Relaxed surfaces of CuSn2As3 (I-4m2)

Miller indices refer to the conventional cell with roughly a = 4.1 Å, c = 17.6 Å. A slab's termination, or an adsorbate's site, needn't be the most stable one. Unless it was free, the lattice is the bulk crystal's, which may come from another functional.

A (103) slab (9 As, 3 Cu and 6 Sn atoms), relaxed in RPBE with the first 6 atoms held:
18
Lattice="4.3016 0 0 -2.1508 11.0454 0 0 0 22.4633" pbc="T T F"
Sn 0 7.011 10.631
Cu 2.151 3.507 10.759
Sn 0 0.002 10.886
As 0 4.441 11.431
As 2.151 8.401 11.632
As 2.151 1.316 11.832
Sn -0.001 9.678 6.909
Sn 0 2.481 7.276
Cu 2.15 6.056 7.853
As 0 7.114 7.955
As 2.15 10.913 8.182
As 2.151 3.722 8.348
Sn 0 4.353 14.115
Cu 2.151 0.598 14.165
Sn 2.151 8.158 14.4
As 0.001 1.644 14.556
As 2.151 5.551 15.307
As 0 9.474 15.338

A (103) slab with H added as an adsorbate (18 As, 6 Cu, 1 H and 12 Sn atoms), relaxed in RPBE with the first 24 atoms held:
37
Lattice="8.6032 0 0 -2.1508 11.0454 0 0 0 22.4633" pbc="T T F"
Sn -0.001 9.678 5.659
Sn 4.301 9.678 5.659
Sn 0 2.481 6.026
Sn 4.301 2.481 6.026
Cu 2.15 6.056 6.603
Cu 6.452 6.056 6.603
As 0 7.114 6.705
As 4.301 7.114 6.705
As 2.15 10.913 6.932
As 6.452 10.913 6.932
As 2.151 3.722 7.098
As 6.452 3.722 7.098
Sn 0 7.011 9.381
Sn 4.302 7.011 9.381
Cu 2.151 3.507 9.509
Cu 6.452 3.507 9.509
Sn 0 0.002 9.636
Sn 4.302 0.002 9.636
As 0 4.441 10.181
As 4.302 4.441 10.181
As 2.151 8.401 10.382
As 6.452 8.401 10.382
As 2.151 1.316 10.582
As 6.452 1.316 10.582
Sn -0.004 4.621 12.889
Sn 4.298 4.572 12.878
Cu 2.174 0.944 13.012
Cu 6.427 0.93 13.01
Sn 2.152 8.328 13.147
Sn 6.445 8.326 13.147
As 4.304 1.94 13.479
As -0.005 2.008 13.616
As -0.004 9.712 13.959
As 4.3 9.711 13.977
As 2.157 5.771 14.086
As 6.439 5.768 14.089
H -0.003 2.291 15.124

A (103) slab with H added as an adsorbate (18 As, 6 Cu, 1 H and 12 Sn atoms), relaxed in RPBE with the first 24 atoms held:
37
Lattice="8.6032 0 0 -2.1508 11.0454 0 0 0 22.4633" pbc="T T F"
Sn -0.001 9.678 5.659
Sn 4.301 9.678 5.659
Sn 0 2.481 6.026
Sn 4.301 2.481 6.026
Cu 2.15 6.056 6.603
Cu 6.452 6.056 6.603
As 0 7.114 6.705
As 4.301 7.114 6.705
As 2.15 10.913 6.932
As 6.452 10.913 6.932
As 2.151 3.722 7.098
As 6.452 3.722 7.098
Sn 0 7.011 9.381
Sn 4.302 7.011 9.381
Cu 2.151 3.507 9.509
Cu 6.452 3.507 9.509
Sn 0 0.002 9.636
Sn 4.302 0.002 9.636
As 0 4.441 10.181
As 4.302 4.441 10.181
As 2.151 8.401 10.382
As 6.452 8.401 10.382
As 2.151 1.316 10.582
As 6.452 1.316 10.582
Cu 6.459 0.663 12.942
Cu 2.147 1.454 12.941
Sn -0.017 4.445 12.874
Sn 4.324 4.409 12.872
Sn 2.235 8.101 13.13
Sn 6.374 8.114 13.133
H 0.007 10.394 13.327
As -0.082 1.837 13.497
As 4.381 1.804 13.492
As 2.173 5.569 14.074
As 6.435 5.598 14.094
As 4.303 9.518 14.083
As 0.005 9.162 14.281

A (103) slab (18 As, 6 Cu and 12 Sn atoms), relaxed in RPBE with the first 24 atoms held:
36
Lattice="8.6032 0 0 -2.1508 11.0454 0 0 0 22.4633" pbc="T T F"
Sn -0.001 9.678 5.659
Sn 4.301 9.678 5.659
Sn 0 2.481 6.026
Sn 4.301 2.481 6.026
Cu 2.15 6.056 6.603
Cu 6.452 6.056 6.603
As 0 7.114 6.705
As 4.301 7.114 6.705
As 2.15 10.913 6.932
As 6.452 10.913 6.932
As 2.151 3.722 7.098
As 6.452 3.722 7.098
Sn 0 7.011 9.381
Sn 4.302 7.011 9.381
Cu 2.151 3.507 9.509
Cu 6.452 3.507 9.509
Sn 0 0.002 9.636
Sn 4.302 0.002 9.636
As 0 4.441 10.181
As 4.302 4.441 10.181
As 2.151 8.401 10.382
As 6.452 8.401 10.382
As 2.151 1.316 10.582
As 6.452 1.316 10.582
Cu 2.148 0.65 12.929
Cu 6.468 0.662 12.933
Sn 0.005 4.379 12.87
Sn 4.307 4.391 12.868
Sn 2.155 8.188 13.149
Sn 6.455 8.184 13.15
As 4.305 1.692 13.334
As 0.009 1.699 13.41
As 2.154 5.583 14.057
As 6.459 5.581 14.057
As 0.003 9.504 14.078
As 4.307 9.51 14.072

A (103) slab with OH added as an adsorbate (18 As, 6 Cu, 1 H, 1 O and 12 Sn atoms), relaxed in RPBE with the first 24 atoms held:
38
Lattice="8.6032 0 0 -2.1508 11.0454 0 0 0 22.4633" pbc="T T F"
As 2.151 5.551 5.907
As 6.453 5.551 5.907
As 0 9.474 5.876
As 4.302 9.474 5.876
As 0.001 1.644 6.657
As 4.302 1.644 6.657
Sn 2.151 8.158 6.813
Sn 6.453 8.158 6.813
Cu 2.151 0.598 7.048
Cu 6.453 0.598 7.048
Sn 0 4.353 7.098
Sn 4.302 4.353 7.098
As 2.151 1.316 9.381
As 6.452 1.316 9.381
As 2.151 8.401 9.582
As 6.452 8.401 9.582
As 0 4.441 9.782
As 4.302 4.441 9.782
Sn 0 0.002 10.327
Sn 4.302 0.002 10.327
Cu 2.151 3.507 10.455
Cu 6.452 3.507 10.455
Sn 0 7.011 10.582
Sn 4.302 7.011 10.582
As 2.144 3.659 12.883
As 6.468 3.662 12.887
As 6.449 10.712 13.036
As 2.151 10.77 13.055
As 4.299 7.05 13.265
As 0.003 7.072 13.265
Cu 2.145 5.992 13.392
Cu 6.458 5.999 13.393
Sn 0.006 2.26 13.744
Sn 4.304 2.347 13.733
Sn 0.002 9.59 14.412
Sn 4.295 9.571 14.404
O 0.032 2.033 15.77
H 0.018 2.9 16.211

A (103) slab with OH added as an adsorbate (18 As, 6 Cu, 1 H, 1 O and 12 Sn atoms), relaxed in RPBE with the first 24 atoms held:
38
Lattice="8.6032 0 0 -2.1508 11.0454 0 0 0 22.4633" pbc="T T F"
Sn -0.001 9.678 5.659
Sn 4.301 9.678 5.659
Sn 0 2.481 6.026
Sn 4.301 2.481 6.026
Cu 2.15 6.056 6.603
Cu 6.452 6.056 6.603
As 0 7.114 6.705
As 4.301 7.114 6.705
As 2.15 10.913 6.932
As 6.452 10.913 6.932
As 2.151 3.722 7.098
As 6.452 3.722 7.098
Sn 0 7.011 9.381
Sn 4.302 7.011 9.381
Cu 2.151 3.507 9.509
Cu 6.452 3.507 9.509
Sn 0 0.002 9.636
Sn 4.302 0.002 9.636
As 0 4.441 10.181
As 4.302 4.441 10.181
As 2.151 8.401 10.382
As 6.452 8.401 10.382
As 2.151 1.316 10.582
As 6.452 1.316 10.582
Sn 4.302 4.504 12.877
Sn 0.003 4.568 12.89
Cu 2.216 0.78 12.972
Cu 6.399 0.786 12.973
Sn 6.451 8.274 13.148
Sn 2.155 8.292 13.152
As 4.304 1.86 13.456
As 0.008 1.868 13.562
As -0.007 9.615 14.049
As 2.164 5.716 14.083
As 6.441 5.706 14.085
As 4.312 9.622 14.05
O 0.007 2.182 15.38
H -0.009 1.318 15.83

A (103) slab with OH added as an adsorbate (18 As, 6 Cu, 1 H, 1 O and 12 Sn atoms), relaxed in RPBE with the first 24 atoms held:
38
Lattice="8.6032 0 0 -2.1508 11.0454 0 0 0 22.4633" pbc="T T F"
Sn -0.001 9.678 5.659
Sn 4.301 9.678 5.659
Sn 0 2.481 6.026
Sn 4.301 2.481 6.026
Cu 2.15 6.056 6.603
Cu 6.452 6.056 6.603
As 0 7.114 6.705
As 4.301 7.114 6.705
As 2.15 10.913 6.932
As 6.452 10.913 6.932
As 2.151 3.722 7.098
As 6.452 3.722 7.098
Sn 0 7.011 9.381
Sn 4.302 7.011 9.381
Cu 2.151 3.507 9.509
Cu 6.452 3.507 9.509
Sn 0 0.002 9.636
Sn 4.302 0.002 9.636
As 0 4.441 10.181
As 4.302 4.441 10.181
As 2.151 8.401 10.382
As 6.452 8.401 10.382
As 2.151 1.316 10.582
As 6.452 1.316 10.582
Cu 2.533 0.389 12.733
Cu 6.266 0.535 12.787
Sn 0.021 4.841 12.839
Sn 4.363 4.602 12.924
Sn 2.047 8.364 13.143
Sn 6.471 8.418 13.147
O 0.094 2.878 13.4
As 4.279 1.844 13.599
As 2.205 5.835 14.109
As 6.46 5.862 14.134
As -0.018 9.653 14.223
H -0.321 2.745 14.27
As 4.178 9.584 14.341
As 5.918 0.938 15.127

A (103) slab (18 As, 6 Cu and 12 Sn atoms), relaxed in RPBE with the first 24 atoms held:
36
Lattice="8.6032 0 0 -2.1508 11.0454 0 0 0 22.4633" pbc="T T F"
As 2.151 5.551 5.907
As 6.453 5.551 5.907
As 0 9.474 5.876
As 4.302 9.474 5.876
As 0.001 1.644 6.657
As 4.302 1.644 6.657
Sn 2.151 8.158 6.813
Sn 6.453 8.158 6.813
Cu 2.151 0.598 7.048
Cu 6.453 0.598 7.048
Sn 0 4.353 7.098
Sn 4.302 4.353 7.098
As 2.151 1.316 9.381
As 6.452 1.316 9.381
As 2.151 8.401 9.582
As 6.452 8.401 9.582
As 0 4.441 9.782
As 4.302 4.441 9.782
Sn 0 0.002 10.327
Sn 4.302 0.002 10.327
Cu 2.151 3.507 10.455
Cu 6.452 3.507 10.455
Sn 0 7.011 10.582
Sn 4.302 7.011 10.582
As 2.309 3.637 12.888
As 6.285 3.637 12.888
As 6.446 10.84 13.044
As 2.14 10.891 13.028
As -0.009 7.071 13.259
As 4.299 7.068 13.261
Cu 2.135 5.979 13.354
Cu 6.455 5.974 13.352
Sn -0.006 2.486 13.477
Sn 4.3 2.318 14.328
Sn 0.035 9.635 14.325
Sn 4.249 9.638 14.32
